Relaxed structures from a DFT study of an O vacancy near the interface of amorphous HfO2 on amorphous InGa3Zn2O8

They can include metastable forms and reference structures, such as a clean host or a free molecule. Learned potentials proposed many of the starting structures, and made any amorphous part.

A periodic cell (Ga30Hf40In10O159Zn20, charge +1, net moment 1 μB), relaxed in HSE06:
259
Lattice="11 0 0 0 11 0 0 0 25.96" pbc="T T T"
O 6.271 8.366 0.042
Ga 0.887 4.873 0.138
O 0.581 1.338 0.412
Ga 1.842 9.379 0.647
O 4.531 5.763 0.722
O 10.319 5.903 0.905
O 0.399 8.229 0.86
O 3.462 8.454 0.905
Zn 4.847 2.152 1.026
In 9.772 2.434 1.104
O 7.758 9.93 1.326
O 1.836 5.537 1.622
Zn 7.339 0.831 1.726
O 7.227 5.851 1.706
Zn 7.097 7.947 1.815
In 9.815 9.777 1.881
O 1.079 10.394 2.018
Ga 1.416 1.278 2.142
O 3.229 1.935 2.078
O 6.32 2.679 2.155
Zn 5.763 4.636 2.163
Ga 0.518 6.796 2.233
Ga 4.588 9.69 2.188
O 0.685 3.025 2.407
In 3.478 6.729 2.449
O 9.028 7.761 2.399
O 9.372 0.857 2.492
O 9 3.744 2.568
Ga 8.928 5.638 2.56
Zn 2.623 3.806 2.694
O 5.246 7.997 2.906
O 5.831 0.086 2.988
O 1.752 7.872 3.08
O 4.217 4.866 3.359
O 10.635 5.801 3.529
O 3.404 10.135 3.535
Zn 4.091 0.989 3.705
Zn 7.662 2.869 3.657
Ga 1.554 9.652 3.771
Ga 0.164 4.066 3.884
O 10.304 9.636 4.007
O 1.218 0.761 4.109
O 8.221 6.035 4.326
In 10.125 0.776 4.538
In 9.053 7.956 4.538
Ga 6.782 10.654 4.494
O 1.901 4.252 4.561
O 7.097 8.881 4.691
Ga 5.455 7.856 4.756
O 3.469 6.865 4.886
O 8.058 0.963 4.966
O 10.254 2.959 5.036
O 6.64 3.569 5.079
O 3.716 1.994 5.236
Ga 3.453 5.024 5.173
Ga 7.246 5.183 5.582
O 1.617 9.248 5.595
O 5.914 6.413 5.742
O 5.88 0.232 5.982
In 1.95 1.292 6.03
Ga 2.771 7.984 6.147
Zn 5.107 2.904 6.159
O 4.58 8.667 6.352
O 9.739 7.899 6.48
O 10.835 0.324 6.578
Zn 0.032 9.313 6.711
Ga 7.464 1.095 6.786
Ga 10.456 3.397 6.809
O 4.087 4.509 6.838
Ga 4.752 10.36 7.114
O 1.075 2.662 7.316
O 10.548 5.143 7.292
O 7.96 5.178 7.298
O 3.042 0.006 7.375
Zn 5.673 7.208 7.442
O 6.335 2.32 7.575
O 9.106 2.319 7.583
Ga 9.134 6.607 7.641
O 2.053 7.406 7.725
O 8.321 10.749 7.791
Ga 9.926 0.634 8.21
O 7.417 7.638 8.235
Zn 0.931 5.876 8.295
O 5.792 10.389 8.608
In 7.704 3.597 8.693
O 0.419 9.8 8.673
Ga 4.22 4.656 8.778
O 4.549 6.638 8.902
Ga 7.457 9.404 8.858
Ga 2.212 10.339 8.893
Zn 1.781 2.655 9.034
Zn 5.477 1.536 9.186
O 3.778 2.868 9.161
O 10.209 6.886 9.228
Ga 2.857 7.381 9.461
O 6.023 4.624 9.575
O 2.375 5.452 9.611
O 3.467 9.171 9.563
O 1.96 0.774 9.968
O 9.911 0.985 10.038
Ga 10.732 8.685 10.023
O 7.186 2.046 10.094
O 8.953 9.311 10.127
In 6.327 6.629 10.206
O 8.872 4.153 10.457
O 6.428 8.821 10.481
O 1.35 7.829 10.611
Ga 9.558 5.862 10.692
Ga 4.87 9.878 10.666
O 4.837 0.697 10.775
O 1.115 3.139 10.765
Ga 8.317 0.933 11.017
Zn 0.494 0.442 11.138
In 3.323 1.984 11.21
O 8.148 6.85 11.18
Ga 1.84 4.793 11.406
Zn 7.242 3.473 11.564
O 3.525 4.002 11.709
O 10.979 5.32 11.7
Ga 7.954 8.802 11.677
O 5.076 6.663 11.867
O 0.088 9.595 11.854
In 10.281 3.142 12.037
O 7.711 10.68 12.209
O 4.513 9.364 12.375
O 8.358 2.098 12.507
Ga 4.718 5.049 12.527
Ga 1.132 8.031 12.495
O 10.98 1.285 12.819
O 2.106 6.313 12.832
O 2.805 0.941 12.922
O 6.224 4.118 12.976
Zn 5.686 8.053 13.175
O 1.265 3.709 13.349
O 10.59 7.399 13.407
O 7.589 8.243 13.363
Zn 10.364 10.415 13.46
Zn 3.444 10.213 13.613
O 9.7 4.2 13.813
Hf 0.251 5.514 13.873
Hf 7.417 0.803 14.083
Hf 1.554 1.927 14.103
O 2.1 8.614 14.053
O 4.294 5.235 14.373
Zn 8.914 7.454 14.512
O 5.728 2.021 14.705
Hf 3.171 6.915 14.698
O 8.915 10.679 14.738
Hf 5.734 4.011 15.034
O 4.911 7.931 14.955
O 0.511 10.785 15.058
O 8.472 2.13 15.343
O 6.11 10.614 15.258
O 1.656 5.672 15.375
O 3.028 2.438 15.489
O 3.283 10.578 15.515
O 7.32 5.053 15.599
O 10.072 5.943 15.618
O 0.404 2.176 15.773
Hf 9.126 4.087 15.804
Hf 9.932 0.841 16.115
Hf 4.586 0.981 16.092
O 7.944 7.879 16.141
Hf 1.562 9.454 16.134
Hf 6.157 8.852 16.393
O 2.701 7.679 16.586
O 10.984 8.106 16.704
O 5.403 3.953 17.025
Hf 1.819 2.988 17.141
O 10.943 4.11 17.061
Hf 0.664 6.198 17.075
O 5.476 7.181 17.542
O 10.073 10.378 17.513
O 5.932 1.213 17.598
O 8.435 4.263 17.723
Hf 9.117 8.488 17.719
Hf 6.841 5.611 17.789
O 9.509 1.817 17.904
O 3.48 1.866 17.868
O 4.92 9.707 17.892
O 7.462 9.681 17.879
O 2.099 10.105 17.885
O 2.162 4.818 18.02
Hf 3.686 8.06 18.399
O 1.044 1.808 18.579
O 8.236 6.838 18.672
Hf 5.255 2.843 18.779
Hf 10.046 3.631 18.901
O 10.75 5.745 18.926
O 1.646 7.486 18.952
Hf 6.349 10.918 19.161
Hf 10.003 0.39 19.273
Hf 2.629 0.511 19.293
O 6.053 4.767 19.413
O 10.124 8.432 19.529
O 3.82 6.461 19.666
O 6.867 2.106 19.81
Hf 1.759 5.601 19.916
O 4.591 0.941 19.963
O 3.223 9.396 20.047
O 8.273 10.799 20.102
O 0.727 10.778 20.187
O 8.845 4.512 20.272
O 4.136 3.456 20.395
O 0.706 3.889 20.364
Hf 9.438 6.507 20.429
Hf 0.975 8.754 20.43
O 9.838 2.059 20.474
O 6.056 9.709 20.871
O 2.343 1.58 21.135
Hf 4.737 5.327 21.144
Hf 7.597 3.251 21.276
O 0.394 6.828 21.261
O 8.002 7.674 21.31
Hf 0.544 2.262 21.528
O 2.64 5.622 21.743
Hf 4.324 8.992 21.813
Hf 7.955 9.624 21.784
Hf 4.199 2.039 21.935
O 10.073 9.491 21.916
O 6.628 4.895 21.968
O 5.268 7.166 22
O 2.259 8.47 22.108
O 4.214 10.947 22.449
O 6.206 2.108 22.547
O 9.131 5.72 22.473
O 8.693 2.806 22.934
O 4.244 3.99 22.852
Hf 7.225 6.659 22.939
Hf 1.624 6.812 23.046
O 0.468 3.408 23.152
O 0.412 0.871 23.284
O 7.119 8.699 23.491
O 8.453 10.837 23.48
Hf 10.444 10.179 23.671
Hf 9.678 4.366 23.843
O 3.18 1.745 23.932
O 0.374 8.331 23.989
O 4.261 8.928 23.978
Hf 7.149 2.218 24.408
O 3.089 6.37 24.395
Hf 3.994 10.902 24.402
O 0.31 5.828 24.455
O 5.783 5.972 24.452
Hf 1.287 2.135 24.686
Hf 4.133 4.506 24.726
O 8.47 6.628 24.726
O 5.924 0.319 24.989
O 8.022 3.96 25.004
Hf 7.44 9.902 25.183
Hf 4.614 7.462 25.345
O 2.228 10.516 25.26
O 5.434 3.051 25.372
O 2.337 3.81 25.446
Hf 10.196 7.388 25.352
O 9.484 9.391 25.401
O 10.683 3.521 25.533
Zn 7.209 5.511 25.796
O 8.213 1.325 25.909

A periodic cell (Ga30Hf40In10O159Zn20), relaxed in HSE06:
259
Lattice="11 0 0 0 11 0 0 0 25.96" pbc="T T T"
Ga 0.895 4.855 0.145
O 0.609 1.337 0.438
Ga 1.824 9.368 0.618
O 4.542 5.675 0.66
O 3.296 8.244 0.712
O 10.355 5.914 0.904
O 0.28 8.316 0.938
Zn 4.863 1.887 1.021
In 9.787 2.437 1.126
O 7.769 9.895 1.278
O 1.849 5.551 1.616
Zn 7.391 0.798 1.729
O 7.207 5.841 1.702
Zn 7.028 7.941 1.805
In 9.795 9.728 1.932
Ga 4.659 10.013 2.034
O 1.209 10.409 2.047
O 6.26 2.704 2.121
Zn 5.702 4.605 2.051
Ga 1.453 1.303 2.166
O 3.228 2.006 2.152
Ga 0.54 6.811 2.249
O 0.668 3.04 2.414
In 3.512 6.797 2.361
O 8.954 7.724 2.429
O 9.388 0.837 2.479
O 8.976 3.756 2.566
Ga 8.906 5.658 2.579
Zn 2.648 3.862 2.683
O 5.223 8.085 2.831
O 5.959 0.201 3.07
O 1.793 7.9 3.063
O 4.228 4.961 3.345
O 10.642 5.814 3.523
Zn 7.562 2.937 3.594
O 3.564 10.18 3.591
Zn 4.163 1.073 3.745
Ga 1.755 9.689 3.744
Ga 0.186 4.089 3.89
O 10.151 9.658 4.048
O 1.224 0.762 4.126
O 8.25 6.003 4.37
In 10.124 0.783 4.528
O 1.924 4.296 4.559
In 8.97 7.964 4.563
Ga 6.816 10.669 4.572
Ga 5.368 7.897 4.693
O 7.036 8.884 4.74
O 3.47 6.938 4.9
O 8.092 0.971 5.032
O 10.292 2.97 5.042
O 6.628 3.566 5.106
Ga 3.478 5.092 5.146
O 3.714 2.022 5.288
Ga 7.202 5.199 5.587
O 1.611 9.274 5.562
O 5.894 6.46 5.697
O 5.893 0.276 6.039
In 1.936 1.319 6.034
Zn 5.095 2.937 6.197
Ga 2.763 8.031 6.172
O 4.562 8.708 6.379
O 9.72 7.916 6.493
O 10.837 0.349 6.594
Zn 0.002 9.347 6.647
Ga 7.486 1.151 6.816
Ga 10.448 3.409 6.811
O 4.09 4.566 6.832
Ga 4.744 10.396 7.132
O 1.071 2.693 7.326
O 7.921 5.21 7.312
O 10.521 5.152 7.315
O 3.024 0.026 7.382
Zn 5.662 7.25 7.401
O 9.105 2.338 7.607
O 6.335 2.362 7.606
Ga 9.118 6.621 7.643
O 2.026 7.443 7.734
O 8.309 10.782 7.834
Ga 9.936 0.635 8.227
O 7.393 7.663 8.244
Zn 0.917 5.902 8.288
O 5.765 10.409 8.647
In 7.7 3.629 8.708
O 0.395 9.823 8.668
Ga 4.218 4.688 8.765
O 4.542 6.671 8.884
Ga 7.444 9.428 8.87
Ga 2.189 10.357 8.89
Zn 1.779 2.677 9.036
Zn 5.476 1.569 9.202
O 3.773 2.899 9.157
O 10.194 6.903 9.233
Ga 2.852 7.405 9.458
O 6.009 4.649 9.587
O 2.368 5.478 9.604
O 3.445 9.197 9.576
O 1.952 0.793 9.97
Ga 10.723 8.697 10.013
O 9.916 1.005 10.056
O 7.188 2.067 10.108
O 8.948 9.324 10.137
In 6.318 6.659 10.184
O 8.872 4.167 10.468
O 6.424 8.84 10.492
O 1.338 7.84 10.608
Ga 9.551 5.878 10.698
Ga 4.866 9.912 10.652
O 4.834 0.733 10.791
O 1.121 3.16 10.773
Ga 8.316 0.944 11.021
Zn 0.499 0.449 11.151
In 3.311 2.01 11.21
O 8.136 6.859 11.181
Ga 1.84 4.825 11.396
Zn 7.248 3.481 11.579
O 3.517 4.024 11.712
O 10.976 5.333 11.698
Ga 7.949 8.81 11.68
O 5.073 6.681 11.857
O 0.085 9.607 11.855
In 10.285 3.147 12.035
O 7.703 10.691 12.21
O 4.511 9.39 12.364
O 8.363 2.102 12.515
Ga 4.725 5.066 12.516
Ga 1.124 8.042 12.492
O 10.983 1.294 12.831
O 2.098 6.324 12.822
O 2.8 0.953 12.916
O 6.215 4.12 12.977
Zn 5.677 8.074 13.164
O 1.258 3.719 13.36
O 10.582 7.41 13.405
O 7.581 8.253 13.365
Zn 10.359 10.415 13.46
Zn 3.439 10.223 13.609
O 9.691 4.207 13.801
Hf 0.242 5.522 13.869
O 2.101 8.619 14.045
Hf 7.412 0.802 14.081
Hf 1.562 1.941 14.104
O 4.285 5.244 14.362
Zn 8.91 7.467 14.511
O 5.726 2.017 14.698
Hf 3.167 6.922 14.692
O 8.905 10.672 14.736
O 4.907 7.939 14.945
Hf 5.708 4.006 15.034
O 0.494 10.756 15.058
O 8.479 2.126 15.336
O 6.106 10.611 15.257
O 1.649 5.685 15.364
O 3.04 2.453 15.489
O 3.272 10.589 15.51
O 7.299 5.045 15.591
O 10.062 5.942 15.612
O 0.427 2.139 15.781
Hf 9.11 4.088 15.794
Hf 9.931 0.828 16.111
Hf 4.588 0.977 16.094
O 7.94 7.878 16.136
Hf 1.559 9.446 16.139
Hf 6.152 8.846 16.397
O 2.704 7.678 16.582
O 10.982 8.095 16.702
O 5.389 3.923 17.017
O 10.938 4.092 17.037
Hf 1.821 2.967 17.148
Hf 0.658 6.185 17.071
O 5.47 7.166 17.529
O 10.071 10.366 17.509
O 5.932 1.193 17.596
O 8.427 4.248 17.706
Hf 9.114 8.474 17.721
Hf 6.833 5.599 17.785
O 3.477 1.845 17.871
O 9.509 1.806 17.894
O 4.918 9.69 17.891
O 7.459 9.667 17.881
O 2.101 10.1 17.882
O 2.156 4.804 18.003
Hf 3.68 8.047 18.405
O 1.035 1.782 18.579
O 8.23 6.818 18.655
Hf 5.259 2.822 18.783
Hf 10.044 3.617 18.89
O 10.743 5.725 18.906
O 1.641 7.474 18.95
Hf 6.363 10.909 19.173
Hf 10.026 0.389 19.264
Hf 2.636 0.488 19.307
O 6.037 4.75 19.392
O 10.121 8.4 19.52
O 3.815 6.438 19.655
O 6.881 2.078 19.797
Hf 1.76 5.586 19.907
O 4.598 0.916 19.965
O 3.228 9.389 20.046
O 8.303 10.774 20.094
O 8.835 4.49 20.247
O 0.734 10.754 20.186
O 0.701 3.873 20.344
O 4.142 3.425 20.392
Hf 9.439 6.472 20.424
Hf 0.959 8.73 20.448
O 9.837 2.05 20.472
O 6.076 9.699 20.875
O 2.341 1.571 21.137
Hf 4.732 5.297 21.147
Hf 7.614 3.21 21.283
O 0.396 6.786 21.252
O 8.005 7.633 21.284
Hf 0.542 2.26 21.539
O 2.64 5.572 21.721
Hf 4.333 8.983 21.817
Hf 7.992 9.581 21.765
O 6.633 4.863 21.938
O 10.138 9.409 21.905
Hf 4.205 2.016 21.954
O 5.265 7.143 21.985
O 2.269 8.421 22.091
O 6.222 2.093 22.519
O 9.133 5.68 22.451
O 4.205 10.932 22.472
O 4.255 3.954 22.85
O 8.711 2.782 22.935
Hf 7.228 6.616 22.927
Hf 1.636 6.76 23.044
O 0.478 3.402 23.154
O 0.402 0.867 23.271
O 7.13 8.653 23.449
O 8.507 10.781 23.425
Hf 10.493 10.134 23.658
Hf 9.671 4.354 23.858
O 3.185 1.719 23.952
O 0.435 8.292 24.021
O 4.259 8.912 23.956
O 3.118 6.291 24.329
Hf 7.14 2.182 24.413
O 5.805 5.916 24.418
Hf 3.992 10.873 24.442
O 0.317 5.801 24.451
Hf 1.288 2.107 24.695
O 8.504 6.586 24.703
O 5.999 0.279 24.845
Hf 4.155 4.434 24.751
O 8.006 3.947 24.991
Hf 7.447 9.845 25.137
O 2.154 10.482 25.182
Hf 4.595 7.424 25.29
O 9.477 9.341 25.321
O 5.423 2.947 25.373
Hf 10.209 7.369 25.356
O 10.681 3.507 25.538
O 2.333 3.784 25.45
Zn 7.216 5.508 25.794
O 8.227 1.335 25.919
O 6.268 8.32 25.943

A periodic cell (Ga30Hf40In10O159Zn20), relaxed in HSE06:
259
Lattice="11 0 0 0 11 0 0 0 25.96" pbc="T T T"
O 8.232 1.541 0.049
O 6.262 8.349 0.018
Ga 0.948 4.894 0.081
O 0.668 1.281 0.398
O 4.589 5.628 0.604
O 3.208 8.041 0.593
Ga 1.854 9.258 0.678
O 10.422 5.988 0.879
In 9.831 2.436 1.112
O 0.192 8.477 1.05
Zn 3.529 0.31 1.241
O 7.704 10.15 1.252
Zn 6.918 0.996 1.459
O 1.839 5.492 1.608
O 7.222 5.672 1.644
Zn 6.966 7.699 1.746
Zn 5.664 4.456 1.94
In 9.599 9.732 2.002
O 3.047 1.904 2.168
O 1.807 10.375 2.175
Ga 1.149 1.203 2.337
In 3.543 6.656 2.26
Ga 0.548 6.775 2.271
O 6.178 2.627 2.367
O 0.632 3.058 2.415
O 8.809 7.7 2.402
Ga 4.802 9.756 2.448
O 10.142 0.765 2.478
O 8.983 3.692 2.593
Zn 2.558 3.772 2.617
Ga 8.869 5.601 2.611
O 5.273 7.882 2.772
O 1.87 7.815 3.002
O 5.94 0.158 3.114
O 4.155 4.843 3.31
Zn 4.681 1.813 3.382
O 10.613 5.78 3.509
Zn 7.662 2.874 3.736
Ga 0.129 4.047 3.908
Ga 2.035 9.523 3.868
O 3.903 9.535 4.119
O 9.824 9.645 4.109
O 1.278 0.629 4.261
O 8.217 5.955 4.368
O 1.872 4.117 4.619
In 8.737 7.948 4.604
Ga 6.783 10.683 4.63
In 10.152 0.688 4.659
Ga 5.093 7.991 4.738
O 6.849 8.889 4.765
O 8.062 1.021 5.002
O 3.368 6.822 4.994
O 3.925 2.129 5.096
O 10.238 2.919 5.055
Ga 3.427 4.98 5.138
O 6.637 3.581 5.152
Ga 7.111 5.244 5.598
O 1.498 9.068 5.574
O 5.845 6.532 5.672
In 2.163 1.523 5.894
O 5.911 0.24 6.134
Zn 5.147 2.964 6.272
Ga 2.676 7.897 6.29
O 9.607 7.854 6.499
O 10.709 0.243 6.649
O 4.431 8.615 6.603
Zn 10.9 9.278 6.643
Ga 10.44 3.329 6.828
Ga 7.493 1.14 6.852
O 4.055 4.524 6.861
Ga 4.702 10.351 7.16
O 3.002 0.084 7.316
O 1.096 2.628 7.277
O 7.845 5.21 7.325
O 10.462 5.054 7.399
Zn 5.615 7.199 7.428
O 9.084 2.284 7.632
O 6.336 2.341 7.654
Ga 9.069 6.576 7.68
O 1.906 7.363 7.832
O 8.238 10.745 7.894
Ga 9.895 0.536 8.283
O 7.33 7.625 8.312
Zn 0.847 5.808 8.393
In 7.697 3.616 8.716
O 0.35 9.793 8.685
O 5.691 10.387 8.712
Ga 4.186 4.658 8.811
Ga 2.143 10.363 8.806
O 4.494 6.619 8.931
Ga 7.386 9.395 8.92
Zn 1.755 2.621 9.017
Zn 5.471 1.522 9.235
O 3.753 2.861 9.168
O 10.148 6.87 9.261
Ga 2.805 7.374 9.501
O 3.37 9.188 9.542
O 5.997 4.611 9.634
O 2.338 5.428 9.661
O 1.935 0.762 9.943
Ga 10.701 8.669 10.037
O 9.899 0.969 10.089
O 7.185 2.035 10.118
In 6.294 6.637 10.204
O 8.925 9.285 10.17
O 8.855 4.149 10.481
O 6.391 8.826 10.542
O 1.295 7.799 10.647
Ga 4.806 9.895 10.624
Ga 9.52 5.865 10.738
O 1.096 3.113 10.759
O 4.83 0.716 10.851
Ga 8.302 0.921 11.048
Zn 0.507 0.426 11.159
In 3.285 1.979 11.204
O 8.102 6.832 11.236
Ga 1.819 4.758 11.431
Zn 7.196 3.462 11.549
O 3.51 3.98 11.74
O 10.958 5.301 11.711
Ga 7.927 8.785 11.717
O 5.031 6.66 11.865
O 0.078 9.597 11.887
In 10.245 3.138 12.027
O 7.715 10.668 12.245
O 4.412 9.333 12.325
O 8.316 2.1 12.532
Ga 4.706 5.045 12.528
Ga 1.098 8.027 12.517
O 10.927 1.289 12.817
O 2.723 0.91 12.891
O 2.088 6.309 12.852
O 6.235 4.151 12.972
Zn 5.629 8.073 13.141
O 1.255 3.702 13.328
O 10.549 7.373 13.405
O 7.534 8.242 13.406
Zn 10.334 10.422 13.465
Zn 3.403 10.208 13.591
O 9.696 4.188 13.824
Hf 0.246 5.501 13.88
Hf 7.406 0.81 14.086
Hf 1.507 1.912 14.091
O 2.06 8.602 14.078
O 4.31 5.231 14.386
Zn 8.879 7.407 14.506
O 5.709 2.032 14.688
Hf 3.165 6.902 14.693
O 8.906 10.675 14.755
O 4.894 7.941 14.944
Hf 5.783 4.025 15.016
O 0.529 10.835 15.053
O 6.094 10.614 15.228
O 8.443 2.126 15.356
O 1.669 5.642 15.377
O 2.981 2.396 15.47
O 3.281 10.561 15.497
O 7.375 5.049 15.597
O 10.099 5.922 15.634
O 0.327 2.248 15.734
Hf 9.178 4.051 15.827
Hf 9.925 0.85 16.107
Hf 4.581 0.971 16.069
Hf 1.556 9.461 16.123
O 7.952 7.843 16.153
Hf 6.172 8.852 16.359
O 2.691 7.667 16.578
O 10.991 8.104 16.687
O 5.426 3.982 17
Hf 1.825 2.99 17.119
O 10.98 4.12 17.094
Hf 0.697 6.205 17.075
O 5.956 1.226 17.545
O 5.502 7.192 17.519
O 10.127 10.38 17.49
O 8.47 4.271 17.733
Hf 9.14 8.495 17.704
O 3.505 1.875 17.839
Hf 6.89 5.631 17.762
O 4.944 9.719 17.846
O 7.499 9.711 17.824
O 9.529 1.827 17.893
O 2.125 10.088 17.877
O 2.205 4.809 18.003
Hf 3.712 8.064 18.369
O 1.068 1.768 18.531
Hf 5.295 2.859 18.732
O 8.279 6.851 18.664
Hf 10.085 3.637 18.919
O 10.796 5.751 18.935
O 1.677 7.485 18.938
Hf 6.403 10.947 19.118
Hf 10.065 0.397 19.246
Hf 2.681 0.508 19.264
O 6.108 4.773 19.384
O 10.164 8.454 19.511
O 3.855 6.465 19.629
O 6.919 2.112 19.748
O 4.644 0.954 19.909
Hf 1.803 5.594 19.896
O 3.268 9.404 20.015
O 8.331 10.803 20.07
O 0.771 10.789 20.198
O 4.167 3.474 20.33
O 0.764 3.865 20.35
O 8.907 4.532 20.285
Hf 9.484 6.529 20.43
Hf 1.017 8.758 20.413
O 9.904 2.053 20.45
O 6.104 9.718 20.805
O 2.405 1.575 21.097
Hf 4.78 5.337 21.122
Hf 7.623 3.259 21.24
O 0.436 6.848 21.257
O 8.036 7.692 21.276
Hf 0.608 2.228 21.52
O 2.676 5.641 21.706
Hf 4.378 9.009 21.765
Hf 7.988 9.636 21.752
Hf 4.263 2.075 21.884
O 6.684 4.919 21.927
O 10.117 9.442 21.934
O 5.297 7.182 21.954
O 2.299 8.498 22.083
O 4.309 10.974 22.381
O 6.275 2.123 22.479
O 9.188 5.776 22.478
O 8.787 2.826 22.845
O 4.296 3.991 22.772
Hf 7.274 6.671 22.923
Hf 1.691 6.834 23.031
O 0.57 3.385 23.128
O 0.508 0.84 23.308
O 7.08 8.719 23.412
O 8.482 10.853 23.448
Hf 10.459 10.189 23.667
Hf 9.805 4.364 23.762
O 3.272 1.762 23.904
O 4.284 8.971 23.923
O 0.54 8.433 24.142
O 3.176 6.302 24.26
Hf 4.166 10.96 24.335
Hf 7.239 2.283 24.371
O 0.346 5.874 24.414
O 5.855 5.974 24.378
Hf 1.369 2.138 24.721
Hf 4.242 4.417 24.709
O 8.494 6.776 24.733
O 6.055 0.345 24.934
O 8.186 4.04 24.895
Hf 7.449 9.831 25.148
O 5.674 3.158 25.219
Hf 4.61 7.444 25.215
O 9.449 9.384 25.326
O 2.397 3.817 25.412
Hf 10.231 7.439 25.382
O 10.766 3.524 25.515
O 2.569 10.622 25.533
Zn 7.266 5.492 25.715
